Relaxed structures: PtRu on amorphous ZrO2

The learned potential PET-MAD made the oxide and the electrode by melting and quenching. DFT then relaxed the atoms toward forces of 0.1 eV/Å.

A periodic stack of oxide and electrode (O84Pt43Ru42Zr42), relaxed in r2SCAN:
211
Lattice="10.5 0 0 0 10.5 0 0 0 26.4234" pbc="T T T"
Zr 1.672 2.304 0.224
Zr 1.647 7.979 0.16
Zr 9.324 0.133 0.287
O 0.083 9.096 0.449
Zr 7.185 2.772 0.493
Zr 9.447 5.433 0.631
O 2.982 3.812 0.844
O 0.671 6.395 1.043
O 3.333 6.387 0.997
O 5.41 9.517 0.981
O 0.38 3.832 1.132
O 2.943 0.971 1.179
O 5.696 4.239 1.448
O 5.947 6.94 1.358
O 5.613 1.61 1.477
O 0.333 1.243 1.562
O 2.69 8.948 1.559
O 8.071 9.189 1.613
O 8.188 1.322 1.791
O 8.326 4.092 1.824
Zr 1.941 5.085 2.098
O 8.781 6.559 2.224
Zr 4.248 7.815 2.303
Zr 6.615 10.408 2.453
Zr 1.855 0.136 2.678
Zr 6.942 5.729 2.748
Zr 9.899 2.619 2.882
Zr 4.958 2.939 2.982
Zr 9.089 8.239 3.341
O 3.419 4.363 3.443
O 0.441 9.152 3.356
O 2.612 6.924 3.482
O 3.388 1.768 3.644
O 0.694 4.103 3.581
O 5.314 9.136 3.553
O 5.166 6.563 3.728
O 5.878 1.293 4.048
O 0.886 1.55 4.028
O 6.329 4.109 3.958
O 2.868 9.734 4.208
O 7.827 9.724 4.169
O 7.535 7.133 4.254
O 8.957 1.883 4.594
O 10.309 7.069 4.78
Zr 2.231 3.203 4.949
Zr 1.57 8.136 4.961
Zr 4.063 0.496 5.148
Zr 3.845 5.761 5.121
Zr 6.003 8.027 5.205
O 8.564 4.656 5.41
Zr 7.468 0.823 5.522
O 1.928 5.354 5.528
O 4.221 3.799 5.742
O 3.735 7.791 5.795
Zr 0.166 1.16 6.032
Zr 6.748 4.283 6.046
Zr 10.335 5.326 5.971
O 0.917 9.783 5.985
O 5.775 9.997 6.013
O 2.618 1.483 6.071
O 0.549 3.278 6.175
O 5.798 6.134 6.162
O 6.555 2.3 6.541
O 8.945 0.281 6.729
Pt 1.145 6.974 7.9
Ru 3.724 8.031 7.851
Pt 4.478 4.016 7.962
Ru 5.927 9.444 7.965
Pt 1.596 9.784 8.021
Pt 1.592 4.153 8.294
Ru 6.171 6.506 8.286
Pt 8.997 6.334 8.36
Ru 5.992 1.745 8.544
Ru 8.377 0.121 8.668
Pt 0.23 1.546 8.82
Ru 7.063 4.118 8.844
Pt 2.931 2.005 9.038
Ru 3.289 5.995 9.136
Pt 9.63 3.98 9.321
Ru 3.994 10.236 9.256
Pt 10.176 8.63 9.363
Ru 7.589 8.305 9.455
Ru 2.33 8.25 10.144
Pt 8.005 2.137 10.239
Pt 5.008 7.887 10.178
Ru 5.108 4.642 10.345
Ru 0.764 5.929 10.334
Ru 6.405 10.478 10.327
Ru 1.467 0.078 10.551
Ru 7.317 6.001 10.601
Ru 2.268 3.832 10.764
Pt 4.863 1.992 10.948
Pt 9.125 10.322 11.205
Ru 0.03 2.425 11.322
Pt 9.39 7.509 11.642
Pt 3.052 6.228 11.699
Ru 3.729 9.947 11.688
Ru 9.553 4.815 11.853
Pt 6.851 8.534 12.036
Pt 6.944 3.85 12.232
Pt 2.528 1.687 12.323
Ru 5.542 6.238 12.445
Ru 7.028 1.211 12.49
Pt 1.342 8.796 12.587
Pt 4.211 3.91 12.751
Ru 0.822 6.287 12.939
Pt 0.195 0.598 13.248
Pt 1.263 3.775 13.224
Ru 7.895 6.093 13.345
Pt 8.944 2.645 13.531
Pt 3.802 8.052 13.525
Ru 8.575 9.494 13.654
Pt 5.404 10.266 13.824
Pt 2.934 5.644 14.425
Ru 9.811 7.682 14.435
Pt 2.659 10.463 14.434
Pt 5.815 2.467 14.526
Ru 6.377 7.845 14.466
Pt 9.857 4.97 14.717
Pt 3.145 2.596 14.905
Pt 5.763 5.25 14.861
Ru 7.707 0.716 15.067
Ru 1.708 7.935 15.33
Pt 0.429 2.368 15.357
Pt 10.486 10.096 15.726
Ru 7.775 3.764 15.83
Ru 7.991 6.416 15.884
Pt 4.337 7.869 16.184
Ru 6.39 9.618 16.223
Ru 4.476 0.623 16.286
Pt 1.234 5.588 16.58
Ru 3.79 5.19 16.804
Pt 10.197 7.689 17.006
Ru 2.324 9.94 16.994
Ru 8.686 1.573 17.075
Pt 4.99 3.018 17.23
Ru 2.368 3.227 17.202
Pt 10.06 3.76 17.47
Ru 6.335 5.272 17.543
Pt 8.57 9.592 17.602
Pt 0.736 1.235 17.843
Ru 2.372 7.695 17.809
Pt 6.69 7.73 17.907
Pt 6.324 0.981 18.261
Ru 7.616 3.422 18.341
Pt 8.746 5.943 18.321
Ru 4.574 9.386 18.272
Ru 3.337 1.267 18.451
Ru 4.501 6.52 18.663
O 2.443 7.022 19.785
O 7.574 0.59 19.914
O 9.925 6.369 20.009
O 2.821 0.48 20.317
O 4.609 5.229 20.316
Zr 6.877 9.126 20.259
O 1.392 4.122 20.379
O 4.857 9.546 20.393
O 7.933 3.846 20.514
Zr 1.431 2.058 20.605
O 9.931 2.331 20.776
Zr 2.91 8.818 20.792
Zr 9.885 4.544 20.983
Zr 6.525 5.368 21.002
O 6.494 7.275 20.979
Zr 2.781 5.449 21.167
Zr 8.001 1.792 21.417
O 8.536 8.901 21.4
O 3.279 2.594 21.546
O 1 9.134 21.461
Zr 4.636 0.926 21.576
Zr 10.065 7.66 21.557
O 6.035 2.484 21.673
O 0.93 6.223 22.162
O 3.53 7.277 22.155
O 6.582 10.42 22.226
O 8.716 5.946 22.298
O 3.26 9.794 22.664
O 1.273 1.471 22.766
O 10.479 3.885 22.807
O 9.198 0.715 22.905
O 2.728 4.676 23.035
O 6.221 5.02 22.965
O 8.032 2.922 23.347
Zr 8.043 9.526 23.376
O 4.595 1.553 23.503
Zr 1.074 10.035 23.49
Zr 2.869 2.704 23.586
O 10.033 8.624 23.553
Zr 6.042 3.062 23.785
Zr 1.013 5.332 23.982
O 7.167 7.776 23.978
Zr 3.772 8.058 24.017
Zr 9.878 2.332 24.052
Zr 7.782 5.844 24.159
O 4.32 3.833 24.829
O 1.24 3.363 24.887
O 2.238 6.688 24.915
O 2.236 9.144 24.933
O 5.049 9.441 24.93
O 9.703 5.263 24.992
O 0.233 0.676 25.142
O 2.895 1.423 25.24
O 5.058 6.855 25.246
O 7.907 9.852 25.448
O 6.176 1.722 25.459
O 6.85 4.34 25.468
O 8.917 2.256 25.916
Zr 4.58 0.581 26.042
O 7.992 6.682 26.121
Zr 6.611 8.211 26.098
Zr 4.638 5.137 26.302

A periodic stack of oxide and electrode (O84Pt43Ru42Zr42), relaxed in r2SCAN:
211
Lattice="10.5 0 0 0 10.5 0 0 0 26.8433" pbc="T T T"
O 10.345 8.223 0.088
Zr 6.78 8.371 0.362
Zr 4.048 10.325 0.44
Zr 8.042 1.686 0.452
O 0.291 5.166 0.58
Zr 3.662 3.193 0.687
O 5.725 6.563 0.921
O 7.32 3.701 1.015
O 7.282 10.262 0.965
O 1.791 2.643 1.276
Zr 9.845 6.676 1.295
O 9.741 2.598 1.377
O 2.19 10.176 1.377
O 4.97 8.901 1.579
O 4.6 1.511 1.744
O 2.314 7.454 1.743
O 10.279 10.466 1.944
O 3.893 4.745 1.999
O 8.029 8.038 2.012
Zr 4.173 7.158 2.303
O 7.735 1.538 2.616
O 8.734 5.525 2.596
Zr 8.389 9.881 2.723
Zr 0.787 1.85 2.807
Zr 8.187 3.564 2.945
Zr 1.515 8.911 2.953
O 10.333 7.645 3.168
Zr 5.698 1.272 3.596
O 3.389 8.678 3.737
O 6.192 3.316 3.784
O 6.643 10.019 3.819
O 10.014 2.987 3.941
O 2.357 2.926 3.985
Zr 3.715 4.492 4.006
O 5.11 6.318 4.028
O 1.336 0.266 4.103
Zr 8.902 6.581 4.339
O 2.489 5.952 4.383
O 9.18 10.11 4.639
O 4.073 0.862 4.843
O 8.223 4.569 4.866
O 7.608 7.807 5.24
O 6.691 1.422 5.555
O 10.326 5.95 5.555
O 1.314 8.534 5.562
Zr 3.487 9.472 5.597
O 4.417 3.551 5.684
Zr 5.687 7.132 5.777
Zr 2.771 2.179 5.94
Zr 10.116 3.787 5.894
Zr 7.394 10.057 5.883
Zr 6.618 3.509 5.959
O 5.47 9.207 5.997
Zr 0.288 10.338 5.97
O 0.62 1.914 6.185
Zr 1.753 6.486 6.175
O 1.69 4.3 6.366
O 3.663 7.432 6.359
O 6.427 5.499 6.561
O 2.387 0.207 6.786
O 8.512 2.947 6.773
O 9.092 10.248 7.084
Pt 3.644 2.624 8.486
Ru 1.63 4.456 8.457
Pt 4.077 5.274 8.49
Pt 9.658 5.49 8.548
Pt 0.74 2.002 8.586
Pt 3.785 7.914 8.611
Ru 8.741 3.042 8.725
Pt 6.192 3.409 8.748
Pt 6.795 6.033 8.663
Pt 6.472 8.676 8.704
Pt 2.999 0.024 8.972
Pt 5.963 0.785 8.987
Pt 8.778 0.408 9.057
Pt 1.255 7.096 9.077
Pt 8.988 7.949 9.193
Pt 0.542 9.455 10.111
Ru 0.072 3.828 10.405
Ru 8.177 4.702 10.56
Ru 4.853 9.413 10.593
Ru 2.604 4.957 10.717
Ru 5.265 5.203 10.72
Pt 3.106 2.194 10.991
Ru 7.239 10.085 10.985
Pt 8.424 2.124 11.112
Pt 6.743 7.349 11.146
Pt 3.067 7.533 11.1
Pt 0.53 1.417 11.166
Pt 5.802 2.519 11.277
Pt 10.477 6.202 11.494
Ru 2.629 10.164 11.579
Ru 9.147 8.525 11.698
Ru 1.466 3.522 12.624
Ru 4.037 4.03 12.581
Ru 1.124 8.393 12.596
Ru 6.722 4.688 12.662
Pt 5.488 0.417 12.777
Ru 9.41 4.106 12.791
Ru 4.818 6.482 12.786
Ru 8.832 0.369 12.907
Ru 2.151 6.011 13.073
Ru 4.01 8.825 13.247
Pt 8.463 6.548 13.279
Ru 7.162 8.959 13.288
Ru 0.859 0.272 13.527
Pt 3.169 1.612 13.572
Ru 7.271 2.416 13.585
Pt 9.605 8.826 14.272
Pt 9.817 2.231 14.61
Pt 0.655 4.608 14.912
Pt 6.256 6.95 14.907
Pt 3.263 4.017 15.004
Ru 2.669 9.665 15.018
Pt 5.882 4.273 15.142
Pt 3.661 6.642 15.126
Ru 7.861 0.34 15.227
Pt 1.152 7.441 15.239
Pt 5.34 1.615 15.284
Pt 8.55 4.724 15.311
Pt 5.494 9.488 15.371
Ru 1.924 1.846 15.86
Pt 0.051 0.047 16.104
Pt 8.59 7.376 16.164
Ru 7.588 2.549 16.419
Ru 3.801 8.257 17.061
Pt 3.524 0.296 17.246
Ru 1.879 4.132 17.23
Ru 6.846 5.739 17.223
Ru 10.43 5.825 17.199
Ru 10.306 2.468 17.253
Ru 4.056 2.812 17.29
Ru 4.325 5.296 17.274
Ru 6.407 8.187 17.644
Pt 0.201 8.365 17.636
Pt 8.424 9.752 17.563
Pt 6.147 0.683 17.796
Ru 2.191 6.586 17.809
Ru 8.716 4.246 18.037
Ru 1.982 2.04 18.543
Pt 6.215 3.524 18.471
Ru 0.208 0.296 18.689
Ru 8.416 1.786 18.689
Ru 8.609 6.834 18.782
Ru 2.237 9.281 18.859
Ru 4.76 9.001 19.133
Pt 5.55 6.194 19.409
Zr 0.52 4.915 19.845
O 1.978 6.289 19.773
Zr 7.388 9.906 20.091
O 1.529 3.21 20.289
O 8.375 8.221 20.447
O 9.493 5.952 20.554
O 3.205 8.807 20.572
O 8.099 1.182 20.699
O 0.248 0.047 20.776
O 5.563 9.991 20.831
O 2.92 1.42 20.992
Zr 7.303 3.014 21.126
O 5.366 2.773 21.282
O 4.569 5.476 21.288
Zr 3.04 6.822 21.43
Zr 0.528 1.925 21.648
Zr 3.466 3.343 21.608
O 9.588 3.328 21.892
Zr 8.245 6.766 21.929
Zr 3.964 10.486 21.902
O 1.998 5.056 22.014
O 7.297 4.849 22.157
O 1.51 7.919 22.416
O 6.356 7.319 22.512
Zr 0.182 9.461 22.464
O 9.143 8.311 23.009
O 1.916 2.665 23.081
O 2.056 10.373 23.091
O 9.947 0.838 23.166
O 6.987 10.119 23.2
O 7.426 2.311 23.286
Zr 5.561 5.588 23.346
O 4.168 8.951 23.319
O 4.372 1.322 23.438
O 4.188 3.985 23.552
O 3.507 6.524 23.594
Zr 8.808 3.948 23.823
O 8.939 5.997 23.793
Zr 2.081 4.92 24.136
Zr 6.034 8.649 24.129
Zr 8.256 0.624 24.313
Zr 2.378 8.286 24.273
Zr 2.507 1.274 24.547
O 0.227 4.194 24.522
Zr 5.551 2.567 24.645
O 6.801 4.353 24.618
O 0.367 9.162 24.643
O 1.226 6.681 24.875
O 5.91 6.704 25.042
Zr 9.555 7.548 25.006
O 7.841 8.749 25.35
O 8.93 2.929 25.65
O 6.774 1.384 25.671
O 2.592 9.799 25.738
O 1.021 1.464 25.827
O 2.423 3.824 25.865
O 5.288 9.315 25.938
O 3.985 1.57 26.004
O 9.237 0.394 26.178
O 5.09 3.876 26.266
Zr 0.362 3.399 26.525
Zr 6.643 5.189 26.602
O 8.342 6.482 26.603
Zr 0.566 10.127 26.703

A periodic stack of oxide and electrode (O84Pt43Ru42Zr42), relaxed in r2SCAN:
211
Lattice="10.5 0 0 0 10.5 0 0 0 26.9418" pbc="T T T"
O 3.506 3.514 0.105
O 8.542 4.846 0.139
Zr 2.182 5.518 0.115
Zr 8.226 9.582 0.152
O 0.363 0.862 0.387
Zr 7.605 2.838 0.5
Zr 1.734 2.425 0.598
O 4.933 6.905 0.561
O 5.727 1.939 0.892
O 0.836 4.19 0.889
O 2.418 7.347 1.006
O 8.251 0.948 1.118
O 6.188 4.489 1.079
O 6.654 9.293 1.413
O 7.972 6.861 1.585
O 3.329 1.516 1.761
Zr 4.629 3.567 1.985
O 9.366 9.266 2.013
O 3.165 5.152 2.075
O 4.022 9.012 2.067
Zr 5.243 0.239 2.174
O 8.718 3.168 2.345
Zr 9.18 5.287 2.301
Zr 9.842 0.85 2.356
O 0.465 6.267 2.384
O 0.881 2.192 2.532
Zr 4.132 7.018 2.521
O 1.065 10.122 3.03
Zr 7.588 8.439 3.054
Zr 0.629 8.117 3.225
O 5.455 2.267 3.294
O 5.919 7.323 3.417
Zr 2.322 1.192 3.571
O 6.811 10.357 3.604
Zr 1.807 4.867 3.767
O 3.011 3.188 3.932
O 5.025 4.946 3.9
O 2.516 7.094 3.885
O 9.299 7.491 3.945
O 10.385 4.393 3.988
O 7.815 5.019 3.992
O 4.053 0.167 4.118
O 9.263 1.164 4.307
Zr 8.767 3.226 4.561
Zr 5.115 3.25 5.039
Zr 6.418 6.227 5.141
O 7.399 8.432 5.224
O 0.745 8.172 5.307
O 7.05 2.329 5.378
Zr 7.399 0.228 5.463
O 1.796 0.862 5.54
O 2.177 5.243 5.696
O 4.577 6.969 5.992
Zr 9.269 7.87 6.02
Zr 3.944 0.215 6.124
Zr 2.505 7.263 6.061
O 9.908 2.772 6.263
O 9.177 9.966 6.333
O 4.073 2.224 6.405
O 8.061 6.282 6.428
Zr 0.101 0.957 6.532
O 5.864 4.631 6.485
O 5.848 10.47 6.631
O 2.966 9.12 6.89
Pt 2.524 4.791 7.827
Ru 4.879 6.066 7.795
Pt 0.409 6.379 7.968
Pt 0.024 3.589 8.215
Pt 8.471 5.275 8.262
Pt 3.792 2.454 8.501
Ru 6.188 4.061 8.524
Ru 3.139 10.135 8.685
Pt 7.683 1.952 8.85
Pt 1.188 1.208 8.968
Pt 0.891 8.741 9.049
Ru 5.385 0.396 9.221
Pt 9.265 10.278 9.238
Pt 4.49 7.994 9.318
Pt 9.121 7.463 9.655
Pt 6.957 8.837 9.737
Ru 4.208 4.714 9.896
Ru 6.489 6.243 9.874
Pt 2.292 6.57 9.942
Ru 1.948 3.608 10.218
Ru 10.331 5.072 10.359
Ru 5.637 2.642 10.537
Ru 7.86 4.144 10.518
Pt 9.764 2.151 10.599
Pt 3.371 1.147 10.874
Ru 2.708 8.985 10.955
Pt 7.424 0.567 11.09
Ru 0.579 10.309 11.263
Ru 5.127 9.583 11.443
Ru 0.447 7.592 11.629
Ru 4.255 7.114 11.815
Ru 8.561 6.214 11.942
Ru 8.856 9.035 11.889
Pt 5.918 5.034 12.124
Ru 3.722 3.47 12.207
Pt 1.808 5.227 12.3
Pt 1.291 2.258 12.42
Ru 6.62 7.791 12.435
Ru 9.686 3.922 12.512
Pt 7.25 2.594 12.659
Ru 9.42 0.907 13.022
Pt 2.573 10.443 13.159
Pt 4.959 1.046 13.337
Pt 2.321 7.676 13.518
Ru 7.159 10.124 13.538
Ru 0.183 9.305 13.634
Ru 3.979 5.595 13.853
Pt 10.409 6.271 13.877
Ru 4.712 8.818 13.858
Pt 7.802 4.752 14.116
Ru 8.462 8.002 14.171
Ru 2.467 3.615 14.429
Pt 5.434 3.407 14.485
Pt 0.867 1.169 14.92
Pt 6.22 6.833 14.895
Pt 10.4 3.815 15.074
Pt 8.134 2.234 15.179
Ru 9.07 10.255 15.361
Pt 2.669 9.416 15.63
Pt 3.604 1.674 15.73
Pt 1.785 5.811 15.705
Pt 5.822 10.294 15.776
Ru 8.709 6.217 15.994
Pt 0.217 8.005 16.031
Pt 3.999 7.111 16.277
Ru 3.915 4.443 16.375
Ru 6.513 4.816 16.519
Ru 7.791 8.436 16.65
Ru 5.996 2.253 16.931
Ru 9.85 1.658 17.084
Pt 1.599 3.216 17.21
Ru 8.735 3.754 17.362
Pt 1.679 0.52 17.564
Pt 7.608 0.344 17.698
Ru 9.917 9.685 17.817
Pt 0.062 5.519 17.88
Ru 2.887 8.655 18.023
Pt 4.309 0.455 18.125
Pt 5.601 8.609 18.062
Ru 2.686 5.472 18.292
Ru 4.083 3.068 18.362
Ru 5.182 6.056 18.38
Pt 7.933 6.145 18.384
Ru 0.859 7.884 18.633
Ru 6.475 3.876 18.791
Zr 5.86 1.222 20.184
O 7.298 2.68 20.177
O 2.575 4.969 20.29
O 5.383 6.468 20.38
O 0.805 7.314 20.548
O 7.089 10.137 20.528
Zr 4.494 4.649 20.768
Zr 0.554 5.199 20.912
O 10.429 3.208 21.05
Zr 5.653 8.482 20.971
O 0.198 10.212 21.004
O 4.658 2.579 21.324
O 7.74 7.877 21.345
O 9.096 5.445 21.523
O 4.816 10.437 21.487
Zr 8.403 3.424 21.704
Zr 8.751 9.689 21.666
O 3.612 8.051 21.756
Zr 1.553 8.7 21.863
Zr 0.534 1.44 22.075
O 8.94 1.352 22.055
O 6.735 4.812 22.205
O 2.193 2.572 22.566
O 2.171 0.048 22.653
Zr 3.849 1.233 22.746
O 1.212 5.221 22.779
Zr 7.789 6.449 22.798
O 4.187 5.1 22.857
O 10.117 8.494 22.866
O 6.842 2.359 23.003
O 5.925 7.768 23.044
O 7.718 9.991 23.37
Zr 3.879 7.061 23.58
O 1.923 7.696 23.601
O 8.969 3.592 23.711
Zr 5.875 3.938 23.913
Zr 2.412 4.124 23.921
O 10.393 1.027 24.02
Zr 8.264 1.536 24.232
O 4.893 0.433 24.331
O 4.127 2.869 24.252
O 9.157 6.29 24.306
Zr 6.207 9.35 24.608
Zr 0.181 7.662 24.722
O 6.538 5.591 24.886
O 4.49 8.237 25.085
O 3.095 5.722 25.166
O 1.128 3.597 25.359
Zr 9.76 4.453 25.421
Zr 0.902 0.165 25.567
O 6.415 2.839 25.572
O 7.326 0.282 25.695
O 1.894 8.968 25.817
O 9.814 9.192 25.761
O 2.539 1.293 25.88
O 9.02 2.542 25.989
O 0.489 6.157 26.041
O 7.177 8.121 25.974
Zr 4.619 1.701 26.058
Zr 6.757 6.231 26.893
Zr 3.622 8.632 26.889
O 4.692 10.344 26.929

A periodic stack of oxide and electrode (O84Pt43Ru42Zr42), relaxed in r2SCAN:
211
Lattice="10.5 0 0 0 10.5 0 0 0 27.2256" pbc="T T T"
O 4.308 2.523 0.041
Zr 3.614 7.327 0.209
Zr 8.784 8.948 0.254
O 2.417 0.561 0.393
O 4.734 9.113 0.541
O 8.347 2.391 0.589
O 0.9 2.91 0.557
Zr 9.61 4.188 0.641
Zr 6.524 5.817 0.656
O 10.345 0.036 1.025
Zr 6.234 2.467 1.071
O 7.253 7.817 1.131
O 1.984 8.103 1.128
O 0.498 5.297 1.481
O 2.943 4.31 1.637
O 4.78 6.411 1.574
O 9.807 7.912 1.683
O 7.783 10.241 1.757
O 5.114 0.937 1.925
O 5.882 4.227 2.044
O 8.172 5.385 1.957
Zr 1.713 9.94 1.983
Zr 5.952 9.404 2.255
Zr 9.174 1.268 2.39
O 9.709 3.26 2.657
Zr 1.401 3.357 2.664
Zr 1.04 6.816 2.684
O 7.281 2.145 3.048
O 1.022 1.249 3.08
Zr 8.38 7.324 3.108
O 3.633 9.748 3.092
Zr 4.003 5.103 3.242
O 3.016 6.959 3.38
Zr 7.457 4.191 3.544
O 3.324 2.832 3.616
O 6.412 7.926 3.571
O 1.167 8.986 3.65
O 1.476 4.909 3.897
Zr 4.226 1.094 4.003
O 10.161 6.866 4.062
O 6.08 10.403 4.211
O 9.215 0.939 4.4
O 5.661 4.66 4.412
O 8.017 5.804 4.584
O 8.566 8.711 4.643
Zr 2.937 8.512 4.805
Zr 0.692 0.846 5.176
Zr 7.333 1.384 5.221
O 2.779 0.207 5.374
O 5.375 2.111 5.377
O 7.928 3.374 5.45
O 3.507 5.194 5.35
O 4.74 8.086 5.632
Zr 6.712 8.646 5.616
O 0.865 2.796 5.738
O 1.616 7.289 5.752
Zr 10.047 7.896 5.914
Zr 1.664 4.73 6.055
Zr 4.866 3.981 6.211
O 0.153 9.783 6.196
O 10.27 5.607 6.48
Zr 8.281 5.13 6.57
O 7.98 7.253 6.648
O 7.168 10.423 6.571
O 3.204 3.091 6.94
O 6.345 4.877 7.322
Ru 2.558 0.178 7.67
Pt 4.678 7.714 7.725
Pt 1.977 7.95 7.729
Ru 1.055 2.492 7.86
Ru 4.428 2.035 8.229
Ru 6.729 0.738 8.43
Ru 9.393 2.052 8.48
Ru 7.01 3.253 8.601
Ru 0.024 5.27 8.554
Pt 2.885 5.57 8.595
Pt 7.307 8.188 8.592
Ru 4.628 9.986 8.838
Pt 10.078 7.828 8.925
Ru 5.785 5.67 9.183
Ru 1.158 9.973 9.425
Pt 9.088 10.187 9.561
Ru 8.184 6.028 9.82
Ru 2.516 1.664 9.89
Ru 4.369 3.769 9.923
Ru 1.392 3.854 10.069
Ru 9.257 3.849 10.201
Ru 2.109 7.696 10.168
Pt 4.744 7.735 10.271
Ru 7.813 1.65 10.648
Ru 6.701 9.743 10.593
Pt 5.101 1.347 10.74
Ru 0.051 1.592 10.753
Ru 6.771 4.051 10.912
Pt 0.254 6.139 11.076
Pt 3.14 9.89 11.099
Pt 2.989 5.513 11.375
Pt 8.578 8.087 11.436
Ru 5.575 5.876 11.985
Pt 0.627 8.715 12.024
Pt 2.769 3.008 12.37
Pt 0.22 3.768 12.439
Pt 8.542 5.464 12.447
Pt 9.235 0.3 12.543
Pt 5.154 8.944 12.62
Ru 1.467 0.581 12.797
Ru 6.61 0.632 12.882
Pt 5.393 3.022 12.938
Pt 8.144 2.844 13.008
Pt 2.9 7.626 13.037
Ru 4.007 0.802 13.191
Ru 6.995 7.324 13.299
Ru 3.905 5.242 13.778
Pt 0.363 6.524 13.905
Ru 10.422 1.964 14.229
Pt 9.215 8.731 14.152
Pt 6.49 4.939 14.439
Ru 1.383 9.279 14.513
Pt 1.558 4.162 14.754
Ru 6.672 9.364 14.779
Pt 9.277 4.528 14.893
Ru 2.354 1.509 14.995
Pt 4.959 7.294 14.983
Ru 3.838 9.701 14.992
Ru 8.234 1.03 15.071
Pt 5.615 1.346 15.38
Ru 4.074 3.529 15.379
Pt 2.444 6.784 15.65
Pt 7.851 6.977 15.703
Ru 10.461 10.486 15.957
Ru 7.397 3.385 16.368
Pt 10.399 7.739 16.549
Pt 9.844 2.461 16.744
Ru 8.291 9.46 16.759
Ru 3.528 0.712 17.065
Ru 2.184 2.967 17.07
Pt 0.836 5.289 17.157
Pt 2.2 9.013 17.208
Ru 5.711 9.679 17.214
Pt 6.083 5.403 17.296
Pt 3.514 5.167 17.428
Ru 4.481 7.766 17.369
Ru 7.37 1.294 17.468
Pt 8.761 5.285 17.579
Pt 5.044 2.965 17.686
Pt 1.143 0.92 18.076
Pt 7.12 7.592 18.24
Pt 10.102 9.296 18.683
Pt 0.136 3.483 18.934
Pt 5.281 0.791 19.109
Ru 7.575 9.98 19.088
Zr 2.373 0.214 20.417
O 1.717 7.898 20.535
O 3.956 9.443 20.451
O 0.139 10.134 20.59
O 0.578 4.765 20.661
O 3.521 5.568 20.845
O 2.882 2.033 20.883
Zr 2.385 3.996 21.014
O 5.561 7.46 21.02
O 8.06 5.718 21.074
O 7.786 10.157 21.086
O 8.094 2.5 21.337
Zr 9.261 4.203 21.292
Zr 3.469 7.487 21.395
Zr 5.818 9.56 21.504
Zr 9.375 0.832 21.75
Zr 0.466 8.453 21.955
O 5.315 0.89 22.198
Zr 6.579 6.24 22.228
O 0.139 2.379 22.275
O 1.978 9.994 22.325
Zr 6.552 2.293 22.639
O 5.99 4.281 22.61
O 2.172 4.357 23.009
O 4.384 8.807 22.958
O 2.013 7.506 23.147
O 6.903 8.446 23.125
O 10.017 9.988 23.091
O 9.562 7.486 23.194
O 9.439 4.488 23.315
O 7.961 0.898 23.613
O 4.731 6.345 23.648
Zr 0.619 3.378 23.978
Zr 2.726 9.44 24.105
O 7.316 6.065 24.233
Zr 8.591 9.118 24.249
Zr 2.744 5.926 24.505
O 6.609 2.836 24.587
Zr 5.799 4.718 24.846
Zr 9.358 6.065 24.762
Zr 5.503 8.196 24.752
O 0.76 5.255 24.991
O 3.865 4.269 25.093
O 4.39 10.161 25.122
O 1.338 10.19 25.283
O 1.856 2.446 25.39
O 3.345 7.842 25.381
O 9.785 2.602 25.535
Zr 7.94 1.666 25.607
O 7.068 9.023 25.693
O 9.429 7.925 25.764
O 9.167 0.039 25.977
O 5.503 6.611 26.226
Zr 0.6 1.065 26.442
O 8.705 5.396 26.577
O 2.671 5.741 26.628
O 6.36 1.071 26.734
O 6.393 4.126 26.773
Zr 4.366 0.464 26.946
Zr 2.771 3.682 26.859
